Relaxed structures: P21/c ZrO2(11-1) on P21/c TaON(11-1)

1 cell of ZrO2(11-1) on 1 of TaON(11-1), with [101] along [101]; the film is strained by −3.1% and −3.7% in the plane and +2.7% along its normal. The learned potential PET-MAD placed the film on the substrate, for up to three pairs of terminations. DFT then relaxed up to 6 Å on each side of the interface, with the rest of the substrate held and the rest of the film rigid, and the same atoms of each slab alone.

The strained slab of P21/c ZrO2(11-1) alone (48 O and 24 Zr atoms), relaxed in r2SCAN+rVV10:
72
Lattice="6.5438 0 0 3.1038 6.3443 0 0 0 32" pbc="T T F"
O 4.749 0.788 6.655
O 5.034 6.263 7.025
O 6.498 2.995 7.125
O 2.916 5.037 7.335
Zr 6.52 0.804 7.522
Zr 4.91 4.343 7.797
Zr 3.463 0.791 8.139
O 3.615 2.812 8.067
Zr 8.206 3.666 8.113
O 6.758 5.048 8.635
O 1.487 1.7 8.85
O 5.41 0.767 9.202
O 4.576 4.765 9.801
O 8.479 3.983 10.199
O 3.216 0.63 10.435
O 6.331 2.851 10.81
Zr 6.517 4.865 10.779
Zr 1.738 1.985 11.027
Zr 5.092 1.323 11.207
O 0.482 0.489 11.459
Zr 3.378 4.84 11.489
O 3.627 2.72 11.816
O 7.976 5.692 12.059
O 5.293 4.936 12.405
O 1.475 2.416 13.083
O 5.343 1.641 13.443
O 3.15 4.641 13.67
Zr 3.396 2.521 14.011
O 3.202 0.524 14.124
Zr 8.237 6.028 14.297
Zr 5.052 5.335 14.444
O 6.982 4.494 14.617
Zr 6.79 2.498 14.73
O 0.491 0.376 15.07
O 4.842 3.377 15.298
O 2.166 2.602 15.658
O 4.892 0.081 16.336
O 5.32 5.65 16.695
O 6.567 2.306 16.923
Zr 0.269 0.185 17.263
O 3.179 4.534 17.376
Zr 5.11 3.693 17.55
Zr 1.925 3 17.696
O 3.856 2.159 17.87
Zr 3.663 0.163 17.982
O 7.012 4.386 18.323
O 1.716 1.042 18.551
O 5.583 0.267 18.91
O 4.869 4.091 19.589
O 2.193 3.315 19.948
O 6.537 6.309 20.174
O 6.581 2.194 20.539
Zr 6.789 4.188 20.503
Zr 1.968 1.354 20.797
Zr 5.323 0.694 20.969
Zr 3.647 4.156 21.217
O 3.826 6.17 21.177
O 3.846 2.042 21.574
O 8.229 5.042 21.791
O 5.583 4.264 22.193
O 1.651 1.894 22.802
O 5.577 0.976 23.151
O 3.403 3.97 23.358
Zr 3.61 1.887 23.855
Zr 8.511 5.358 23.88
O 6.55 6.214 23.93
Zr 5.26 4.679 24.191
Zr 7.096 1.87 24.483
O 7.257 3.986 24.659
O 3.672 6.021 24.882
O 5.141 2.762 24.967
O 2.316 1.896 25.351
